Relaxed structures: Pnma SrRuO3(010) on Pnma CaSnO3(010)

1 cell of SrRuO3(010) on 1 of CaSnO3(010), with [100] along [001]; the film is strained by +2.1% and −0.4% in the plane and −0.9% along its normal. The learned potential PET-MAD placed the film on the substrate, for up to three pairs of terminations. DFT then relaxed up to 6 Å on each side of the interface, with the rest of the substrate held and the rest of the film rigid, and the same atoms of each slab alone.

The interface (10 Ca, 48 O, 6 Ru, 10 Sn and 6 Sr atoms), relaxed in r2SCAN+rVV10:
80
Lattice="5.5101 0 0 0 5.6828 0 0 0 43.2" pbc="T T F"
O 3.768 1.106 6.721
O 4.495 3.949 6.721
Sn 5.419 0.029 7.132
Sn 2.847 2.871 7.132
O 1.173 1.613 7.47
O 1.582 4.454 7.471
Ca 2.654 0.288 9.003
Ca 0.101 3.129 9.004
O 3.332 2.624 9.086
O 4.933 5.465 9.086
O 1.091 1.69 10.59
O 1.663 4.531 10.591
Sn 2.755 2.835 11.044
Sn 0 5.676 11.045
O 3.842 1.141 11.468
O 4.423 3.982 11.468
O 0.57 0.218 13.014
Ca 5.433 2.535 13.014
O 2.185 3.059 13.014
Ca 2.832 5.377 13.014
O 3.842 1.141 14.56
O 4.423 3.982 14.56
Sn 0 0 14.985
Sn 2.755 2.841 14.985
O 1.087 1.7 15.411
O 1.668 4.542 15.411
Ca 2.678 0.306 16.956
O 3.325 2.624 16.956
Ca 0.077 3.147 16.956
O 4.94 5.465 16.956
O 1.087 1.7 18.502
O 1.668 4.542 18.502
Sn 0 0 18.928
Sn 2.755 2.841 18.928
O 3.842 1.141 19.353
O 4.423 3.982 19.353
O 0.557 0.242 20.887
Ca 5.438 2.545 20.898
O 2.197 3.018 20.888
Ca 2.845 5.369 20.944
O 4.425 3.971 22.439
O 3.836 1.105 22.625
Sn 2.724 2.814 22.856
Sn 0.056 5.652 22.854
O 1.769 4.62 23.11
O 1.033 1.746 23.284
O 3.128 3.075 24.842
O 5.18 5.306 24.835
Ca 2.862 5.562 24.903
Ca 5.503 2.929 24.971
O 1.607 1.156 26.438
O 4.386 1.575 26.632
Ru 2.79 2.767 26.756
O 1.199 3.999 26.798
Ru 0.006 5.638 26.759
O 3.97 4.379 27.067
O 0.121 0.265 28.71
O 2.692 2.464 28.707
Sr 5.429 2.806 28.712
Sr 2.673 5.641 28.733
O 1.258 4.073 30.431
O 4.015 4.337 30.41
Ru 2.765 2.786 30.653
Ru 0.025 5.623 30.654
O 1.531 1.228 30.919
O 4.287 1.5 30.854
Sr 0.132 2.761 32.594
O 2.744 3.094 32.594
O 5.499 5.308 32.594
Sr 2.887 5.64 32.594
O 1.547 1.194 34.315
O 4.303 1.525 34.315
Ru 2.764 2.78 34.538
Ru 0.009 5.622 34.538
O 1.225 4.036 34.762
O 3.98 4.366 34.762
O 0.029 0.253 36.482
O 2.784 2.466 36.482
Sr 5.396 2.799 36.482
Sr 2.641 5.603 36.482

The strained slab of Pnma SrRuO3(010) alone (18 O, 6 Ru and 6 Sr atoms), relaxed in r2SCAN+rVV10:
30
Lattice="5.5101 0 0 0 5.6828 0 0 0 23.04" pbc="T T F"
O 1.462 1.274 6.589
O 4.218 1.433 6.588
Ru 2.751 2.724 6.857
Ru 5.506 5.664 6.857
O 1.324 4.128 7.02
O 4.079 4.262 7.019
Sr 5.45 2.796 8.634
Sr 2.695 5.593 8.634
O 0.043 0.326 8.75
O 2.799 2.38 8.75
O 1.257 4.051 10.419
O 4.012 4.336 10.419
Ru 2.782 2.786 10.68
Ru 0.027 5.602 10.68
O 1.544 1.212 10.919
O 4.299 1.493 10.92
Sr 0.145 2.754 12.604
O 2.757 3.087 12.604
O 0.002 5.301 12.604
Sr 2.901 5.633 12.604
O 1.561 1.187 14.324
O 4.316 1.518 14.324
Ru 2.778 2.773 14.548
Ru 0.022 5.614 14.548
O 1.239 4.029 14.771
O 3.994 4.359 14.771
O 0.043 0.246 16.492
O 2.798 2.459 16.492
Sr 5.409 2.792 16.492
Sr 2.654 5.596 16.492

The interface (10 Ca, 48 O, 6 Ru, 10 Sn and 6 Sr atoms), relaxed in r2SCAN+rVV10:
80
Lattice="5.5101 0 0 0 5.6828 0 0 0 43.2" pbc="T T F"
O 3.226 2.615 6.719
O 5.038 5.455 6.72
Ca 2.883 0.353 6.908
Ca 5.385 3.196 6.909
O 1.038 1.751 8.284
O 1.718 4.591 8.285
Sn 0.018 0.011 8.677
Sn 2.738 2.852 8.676
O 3.804 1.102 9.097
O 4.463 3.944 9.097
O 0.571 0.222 10.651
Ca 5.439 2.531 10.665
O 2.184 3.063 10.651
Ca 2.826 5.372 10.665
O 3.842 1.141 12.194
O 4.423 3.982 12.194
Sn 0 0 12.619
Sn 2.755 2.841 12.619
O 1.087 1.7 13.044
O 1.668 4.542 13.044
Ca 2.678 0.306 14.59
O 3.325 2.624 14.59
Ca 0.077 3.147 14.59
O 4.94 5.465 14.59
O 1.087 1.7 16.136
O 1.668 4.542 16.136
Sn 0 0 16.562
Sn 2.755 2.841 16.562
O 3.842 1.141 16.987
O 4.423 3.982 16.987
O 0.57 0.218 18.533
Ca 5.433 2.535 18.533
O 2.185 3.059 18.533
Ca 2.832 5.377 18.533
O 3.846 1.139 20.064
O 4.421 3.981 20.079
Sn 2.751 2.832 20.497
Sn 0.006 5.678 20.496
O 1.088 1.694 20.947
O 1.67 4.534 20.938
Ca 2.691 0.284 22.487
O 3.3 2.602 22.456
Ca 0.066 3.135 22.511
O 4.968 5.488 22.456
O 1.667 4.534 24.08
O 1.107 1.692 24.151
Sn 2.794 2.848 24.43
Sn 5.489 5.682 24.432
O 4.468 3.939 24.676
O 3.85 1.131 24.801
O 2.497 3 26.481
O 0.287 5.551 26.484
Sr 5.49 2.727 26.555
Sr 2.78 5.525 26.593
O 4.043 1.274 28.23
O 1.28 1.515 28.444
Ru 2.765 2.8 28.467
O 4.292 4.105 28.481
Ru 0.051 5.661 28.469
O 1.528 4.347 28.738
O 5.446 0.238 30.423
O 2.851 2.551 30.424
Sr 0.088 2.831 30.392
Sr 2.858 5.678 30.406
O 4.302 4.08 32.126
O 1.547 4.41 32.126
Ru 2.764 2.825 32.35
Ru 0.009 5.666 32.35
O 3.98 1.239 32.573
O 1.225 1.569 32.573
Sr 2.64 0.002 34.294
Sr 5.396 2.806 34.294
O 2.784 3.138 34.294
O 0.029 5.352 34.294
O 3.98 1.239 36.014
O 1.225 1.569 36.014
Ru 2.764 2.825 36.237
Ru 0.009 5.666 36.237
O 4.302 4.08 36.461
O 1.547 4.41 36.461

The strained slab of Pnma SrRuO3(010) alone (18 O, 6 Ru and 6 Sr atoms), relaxed in r2SCAN+rVV10:
30
Lattice="5.5101 0 0 0 5.6828 0 0 0 23.04" pbc="T T F"
O 2.797 3.036 6.498
O 0.042 5.424 6.499
Sr 5.438 2.889 6.72
Sr 2.683 5.571 6.72
O 3.999 1.234 8.276
O 1.244 1.543 8.276
Ru 2.778 2.804 8.457
Ru 0.023 5.656 8.457
O 4.326 4.066 8.659
O 1.571 4.394 8.659
O 0.013 0.247 10.446
O 2.768 2.531 10.446
Sr 0.132 2.81 10.462
Sr 2.887 5.65 10.462
O 4.319 4.065 12.157
O 1.564 4.395 12.157
Ru 2.78 2.809 12.38
Ru 0.025 5.651 12.38
O 3.996 1.224 12.604
O 1.241 1.554 12.604
Sr 5.412 2.791 14.324
O 2.8 3.123 14.324
O 0.045 5.337 14.324
Sr 2.657 5.67 14.324
O 3.996 1.224 16.045
O 1.241 1.554 16.045
Ru 2.78 2.809 16.268
Ru 0.025 5.651 16.268
O 4.319 4.065 16.492
O 1.564 4.395 16.492

The interface (10 Ca, 48 O, 6 Ru, 10 Sn and 6 Sr atoms), relaxed in r2SCAN+rVV10:
80
Lattice="5.5101 0 0 0 5.6828 0 0 0 43.2" pbc="T T F"
O 3.226 2.615 6.68
O 5.038 5.455 6.681
Ca 2.883 0.353 6.87
Ca 5.385 3.196 6.87
O 1.038 1.751 8.246
O 1.718 4.591 8.246
Sn 0.018 0.011 8.638
Sn 2.738 2.852 8.637
O 3.804 1.102 9.058
O 4.463 3.944 9.059
O 0.571 0.222 10.612
Ca 5.439 2.531 10.626
O 2.184 3.063 10.612
Ca 2.826 5.372 10.626
O 3.842 1.141 12.155
O 4.423 3.982 12.155
Sn 0 0 12.58
Sn 2.755 2.841 12.58
O 1.087 1.7 13.006
O 1.668 4.542 13.006
Ca 2.678 0.306 14.551
O 3.325 2.624 14.551
Ca 0.077 3.147 14.551
O 4.94 5.465 14.551
O 1.087 1.7 16.097
O 1.668 4.542 16.097
Sn 0 0 16.523
Sn 2.755 2.841 16.523
O 3.842 1.141 16.948
O 4.423 3.982 16.948
O 0.57 0.218 18.494
Ca 5.433 2.535 18.494
O 2.185 3.059 18.494
Ca 2.832 5.377 18.494
O 4.444 3.963 20.038
O 3.851 1.136 20.074
Sn 2.742 2.843 20.458
Sn 0.028 5.663 20.456
O 1.722 4.584 20.802
O 1.09 1.689 20.976
Ca 2.786 0.232 22.445
O 3.222 2.75 22.421
O 5.029 5.4 22.416
Ca 0.025 3.097 22.496
O 1.541 4.42 23.9
O 3.94 1.219 24.329
Sn 5.504 0.006 24.413
Sn 2.796 2.878 24.434
O 1.221 1.616 24.715
O 4.361 4.059 24.852
O 0.161 5.568 26.515
O 2.666 2.974 26.568
O 2.875 0.089 26.796
Ru 1.393 1.424 26.786
Ru 4.184 4.273 26.822
O 5.465 2.769 27.135
Sr 1.397 4.279 28.609
Sr 4.093 1.414 28.695
O 1.423 1.123 28.759
O 4.202 4.582 28.783
O 2.654 3.002 30.41
O 5.406 2.694 30.469
Ru 1.428 1.435 30.677
Ru 4.197 4.268 30.682
O 2.953 0.155 30.921
O 0.199 5.547 30.94
Sr 4.304 1.407 32.622
O 1.406 1.74 32.622
O 4.161 3.953 32.622
Sr 1.549 4.286 32.622
O 2.965 0.17 34.343
O 0.209 5.523 34.343
Ru 1.426 1.426 34.566
Ru 4.181 4.267 34.566
O 5.397 2.681 34.789
O 2.642 3.011 34.789
O 1.446 1.112 36.51
Sr 4.058 1.444 36.51
Sr 1.303 4.248 36.51
O 4.201 4.581 36.51
